Relaxed point defects in CoGeTeO6 (P312)

Each is one defect in a periodic cell, named by the atoms that it adds and removes. Nearby atoms may have rearranged, and its site needn't be the most stable one. Unless it was free, the lattice is the bulk crystal's, which may come from another functional.

One O vacancy (Co8Ge8O47Te8), relaxed in r2SCAN:
71
Lattice="9.9681 0 0 -14.9521 8.6326 0 17.4442 -4.3163 8.9589" pbc="T T T"
Co 0.018 0.011 0.019
Co 4.969 0.006 0.008
Co -7.442 4.33 0.012
O -8.213 5.854 1.127
O 1.789 -0.017 1.221
O 6.792 0.011 1.173
O 4.152 1.572 1.187
O -3.357 2.838 1.2
O -5.677 4.303 1.202
O -3.345 5.846 1.176
O -5.851 7.149 1.202
O -10.879 7.195 1.163
O -0.796 1.644 1.259
O 1.577 2.773 1.287
Te -0.022 5.616 2.025
Te 2.563 1.409 2.244
Te 7.505 1.456 2.219
Ge 5.014 2.905 2.248
Te -4.969 5.78 2.231
Ge -7.497 7.177 2.213
Ge -2.438 7.17 2.238
Ge 0.121 2.767 2.517
O -1.624 5.853 3.248
O 0.87 6.997 3.153
O 10.903 -1.525 3.27
O 8.189 -0.011 3.269
O 13.232 -0.035 3.287
O 5.891 1.564 3.263
O 3.437 2.775 3.286
O 8.405 2.852 3.277
O 5.71 4.317 3.284
O 3.387 5.888 3.278
O 10.927 1.437 3.385
O 0.78 4.245 3.353
Co 14.976 -0.073 4.416
Co 9.957 -0.062 4.502
Co 2.496 4.327 4.463
Co -2.49 4.384 4.459
O 16.554 -2.742 5.701
O 9.03 -1.511 5.713
O 14.027 -1.528 5.682
O 6.736 -0.028 5.686
O 11.722 -0.032 5.673
O 4.101 1.541 5.672
O 9.077 1.536 5.689
O 1.559 2.805 5.675
O 6.546 2.795 5.685
O -0.743 4.295 5.693
O 4.233 4.309 5.681
O -3.397 5.873 5.684
Te 14.928 -2.877 6.721
Te 19.905 -2.875 6.733
Ge 12.43 -1.444 6.707
Te 7.449 1.443 6.717
Te 12.435 1.451 6.686
Ge 4.956 2.882 6.709
Ge 9.945 2.881 6.734
Ge 17.41 -1.429 6.751
O 13.121 -0.019 7.741
O 10.829 1.551 7.744
O 13.346 2.785 7.746
O 18.286 -2.76 7.784
O 23.27 -2.762 7.759
O 15.811 -1.51 7.786
O 20.814 -1.52 7.765
O 18.087 -0.01 7.816
O 15.785 1.539 7.761
O 8.355 2.79 7.759
O 5.668 4.297 7.755
O 10.675 4.304 7.762
Co 14.812 0.018 8.83
